Relaxed structures: Cmc21 Ca3Ti2O7(110) on R-3c IrF3(01-12)

1 cell of Ca3Ti2O7(110) on 2 of IrF3(01-12), with [001] along [01-1-1]; the film is strained by −1.7% and −2.9% in the plane and +2.2% along its normal. The learned potential PET-MAD placed the film on the substrate, for up to three pairs of terminations. DFT then relaxed up to 6 Å on each side of the interface, with the rest of the substrate held and the rest of the film rigid, and the same atoms of each slab alone.

The interface (24 Ca, 72 F, 24 Ir, 56 O and 16 Ti atoms), relaxed in r2SCAN+rVV10:
192
Lattice="0 5.3411 0 -9.7763 0 0 0 0 56" pbc="T T F"
F -5.815 2.572 6.501
F -0.927 2.572 6.501
F -9.07 0.537 7.491
F -4.182 0.537 7.491
F -8.251 3.2 7.513
F -3.363 3.2 7.513
Ir -4.982 2.254 8.191
Ir -0.093 2.254 8.191
Ir -7.441 4.909 8.187
Ir -2.553 4.909 8.187
F -6.625 1.306 8.82
F -1.737 1.306 8.82
F -5.761 3.982 8.823
F -0.873 3.982 8.823
F -8.951 1.972 10.004
F -4.062 1.972 10.004
F -8.204 4.66 10.003
F -3.316 4.66 10.003
F -5.678 0.012 11.163
F -0.79 0.012 11.163
F -6.536 2.683 11.167
F -1.647 2.683 11.167
Ir -4.888 1.739 11.81
Ir 0 1.739 11.81
Ir -7.327 4.412 11.805
Ir -2.439 4.412 11.805
F -8.122 0.795 12.452
F -3.234 0.795 12.452
F -8.987 3.466 12.452
F -4.099 3.466 12.452
F -5.753 1.518 13.613
F -0.865 1.518 13.613
F -6.467 4.189 13.613
F -1.579 4.189 13.613
F -8.122 2.24 14.774
F -3.234 2.24 14.774
F -8.987 4.911 14.774
F -4.099 4.911 14.774
Ir -4.888 1.301 15.41
Ir 0 1.301 15.41
Ir -7.332 3.972 15.41
Ir -2.444 3.972 15.41
F -6.543 0.362 16.046
F -1.655 0.362 16.046
F -5.678 3.032 16.046
F -0.789 3.032 16.046
F -8.911 1.084 17.207
F -4.023 1.084 17.207
F -8.197 3.755 17.207
F -3.309 3.755 17.207
F -6.543 1.807 18.368
F -1.655 1.807 18.368
F -5.678 4.477 18.368
F -0.789 4.477 18.368
Ir -4.888 0.867 19.004
Ir 0 0.867 19.004
Ir -7.332 3.538 19.004
Ir -2.444 3.538 19.004
F -8.987 2.599 19.64
F -4.099 2.599 19.64
F -8.122 5.269 19.64
F -3.234 5.269 19.64
F -5.753 0.651 20.801
F -0.865 0.651 20.801
F -6.467 3.321 20.801
F -1.579 3.321 20.801
F -8.122 1.373 21.962
F -3.234 1.373 21.962
F -8.987 4.044 21.962
F -4.099 4.044 21.962
Ir -9.77 0.439 22.573
Ir -4.897 0.425 22.646
Ir -7.322 3.098 22.608
Ir -2.453 3.104 22.583
F -0.776 2.177 23.193
F -1.673 4.851 23.184
F -5.705 2.143 23.3
F -6.527 4.807 23.3
F -8.861 0.25 24.327
F -8.094 2.836 24.433
F -3.38 2.876 24.357
F -4.191 0.2 24.541
F -1.7 0.906 25.389
F -0.811 3.609 25.388
F -6.48 0.916 25.869
F -5.564 3.586 25.889
Ir -2.417 2.636 26.086
Ir -0.06 5.336 26.08
Ir -7.284 2.686 26.27
Ir -4.837 5.325 26.541
F -9.066 1.805 26.588
F -8.14 4.458 26.771
F -4.033 1.776 26.944
F -3.179 4.284 26.983
F -1.396 2.453 27.785
O -0.893 4.953 27.852
F -6.739 2.722 28.213
O -5.161 5.101 28.565
Ca -9.061 3.432 28.674
Ti -0.951 0.931 29.149
O -8.958 1.229 29.102
O -2.914 1.006 29.248
Ca -2.772 3.812 29.353
Ti -4.604 0.898 29.98
O -1.052 2.627 30.27
Ca -6.219 3.568 30.4
O -0.955 5.228 30.673
O -6.295 1.175 30.821
O -8.388 3.812 30.812
O -4.113 2.633 30.907
Ca -8.44 0.817 31.183
O -4.023 5.192 31.371
Ti -0.333 3.638 31.647
Ca -2.182 1.186 32.119
Ti -3.999 3.612 32.623
O -2.084 3.59 32.566
O -9.582 2.141 32.701
O -5.898 3.789 32.734
Ca -5.606 0.802 33.005
O -9.49 4.803 33.102
O -3.955 2.141 33.815
Ca -7.805 3.482 33.869
O -7.53 1.083 34.104
Ti -9.439 0.965 34.233
O -3.835 4.82 34.213
O -1.587 0.926 34.359
Ca -1.485 3.815 34.789
Ti -3.295 0.967 35.3
O -9.42 2.516 35.488
Ca -4.845 3.502 35.827
O -9.341 5.189 35.827
O -7.036 3.755 36.027
O -4.98 1.114 36.172
Ca -7.177 0.832 36.374
O -2.676 2.512 36.372
O -2.6 5.179 36.706
Ti -8.729 3.639 36.899
Ca -0.772 1.145 37.411
O -0.661 3.594 37.837
O -8.172 2.163 37.993
Ti -2.586 3.63 37.967
O -4.485 3.78 38.099
Ca -4.199 0.812 38.341
O -8.079 4.842 38.324
O -2.53 2.155 39.177
Ca -6.421 3.492 39.176
O -6.126 1.083 39.419
Ti -8.034 0.965 39.548
O -2.43 4.82 39.528
O -0.182 0.926 39.674
Ca -0.081 3.815 40.105
Ti -1.89 0.967 40.616
O -8.015 2.516 40.804
Ca -3.441 3.502 41.142
O -7.936 5.189 41.142
O -5.632 3.755 41.342
O -3.575 1.114 41.487
Ca -5.773 0.832 41.689
O -1.272 2.512 41.688
O -1.196 5.179 42.022
Ti -7.324 3.639 42.214
Ca -9.144 1.145 42.726
O -9.033 3.594 43.152
O -6.767 2.163 43.308
Ti -1.181 3.63 43.282
O -3.081 3.78 43.415
O -6.675 4.842 43.639
Ca -2.795 0.812 43.656
O -1.132 2.173 44.514
Ca -4.998 3.508 44.547
O -4.689 1.158 44.721
Ti -6.612 0.924 44.863
O -1.083 4.833 44.884
O -8.543 0.908 44.954
Ca -8.418 3.813 45.351
Ti -0.426 0.93 45.939
O -6.625 2.516 46.094
O -6.423 5.142 46.35
Ca -1.916 3.529 46.699
Ca -4.277 0.785 46.895
O -9.522 2.546 46.933
O -4.18 3.806 46.89
O -2.085 1.152 46.978
O -9.502 5.173 47.281
Ti -5.9 3.358 47.555
Ca -7.557 0.82 48.093
O -5.503 1.864 48.434
Ti -9.245 3.348 48.579
O -7.39 3.949 48.614
Ca -1.175 0.746 48.988
O -1.173 3.83 49.032
O -9.079 1.811 49.482

The strained slab of Cmc21 Ca3Ti2O7(110) alone (24 Ca, 56 O and 16 Ti atoms), relaxed in r2SCAN+rVV10:
96
Lattice="0 5.3411 0 -9.7763 0 0 0 0 34.56" pbc="T T F"
O -1.616 4.426 6.558
O -9.512 1.109 6.995
Ca -9.513 3.37 7.039
Ti -1.437 0.624 7.442
O -3.275 1.264 7.437
O -5.142 4.485 7.603
Ca -3.09 3.458 8.017
Ti -4.77 0.644 8.469
O -1.143 2.436 8.772
O -8.578 3.787 9.039
O -6.493 1.084 9.136
Ca -6.382 3.428 9.148
O -1.163 5.152 9.088
Ca -8.762 0.83 9.319
O -4.261 2.404 9.719
O -4.039 5.125 9.93
Ti -0.446 3.56 10.103
Ca -2.247 1.102 10.677
O -2.121 3.519 11.077
O -9.547 2.134 11.156
Ti -4.058 3.555 11.195
O -5.978 3.798 11.333
Ca -5.656 0.818 11.478
O -9.54 4.814 11.511
O -4.011 2.127 12.427
Ca -7.886 3.499 12.421
O -7.552 1.056 12.623
O -3.857 4.793 12.731
Ti -9.461 0.938 12.751
O -1.609 0.899 12.878
Ca -1.508 3.788 13.308
Ti -3.317 0.94 13.819
O -9.442 2.489 14.007
Ca -4.867 3.475 14.346
O -9.363 5.161 14.346
O -7.058 3.728 14.546
O -5.002 1.087 14.691
Ca -7.199 0.805 14.893
O -2.698 2.485 14.891
O -2.622 5.152 15.225
Ti -8.751 3.612 15.418
Ca -0.794 1.118 15.929
O -0.683 3.567 16.356
O -8.194 2.135 16.511
Ti -2.608 3.603 16.485
O -4.507 3.753 16.618
O -8.101 4.815 16.842
Ca -4.221 0.785 16.86
O -2.552 2.128 17.696
Ca -6.443 3.465 17.695
O -6.148 1.056 17.938
O -2.452 4.793 18.047
Ti -8.056 0.938 18.066
O -0.204 0.899 18.193
Ca -0.103 3.788 18.623
Ti -1.912 0.94 19.134
O -8.037 2.489 19.322
Ca -3.463 3.475 19.661
O -7.958 5.161 19.661
O -5.654 3.728 19.861
O -3.597 1.087 20.006
Ca -5.795 0.805 20.208
O -1.293 2.485 20.206
O -1.218 5.152 20.54
Ti -7.346 3.612 20.733
Ca -9.166 1.118 21.245
O -9.055 3.567 21.671
O -6.789 2.135 21.827
Ti -1.203 3.603 21.801
O -3.103 3.753 21.933
Ca -2.817 0.785 22.175
O -6.697 4.815 22.157
O -1.154 2.146 23.032
Ca -5.02 3.481 23.066
O -4.711 1.131 23.24
Ti -6.634 0.897 23.382
O -1.105 4.806 23.403
O -8.565 0.881 23.473
Ca -8.44 3.787 23.87
Ti -0.448 0.903 24.458
O -6.647 2.489 24.613
O -6.444 5.115 24.869
Ca -1.938 3.502 25.217
Ca -4.299 0.758 25.414
O -4.202 3.779 25.409
O -2.107 1.125 25.497
O -9.544 2.519 25.451
O -9.524 5.146 25.8
Ti -5.922 3.331 26.074
Ca -7.579 0.793 26.611
O -5.525 1.837 26.953
Ti -9.267 3.321 27.097
O -7.412 3.922 27.133
Ca -1.197 0.719 27.506
O -1.195 3.803 27.551
O -9.101 1.784 28.001
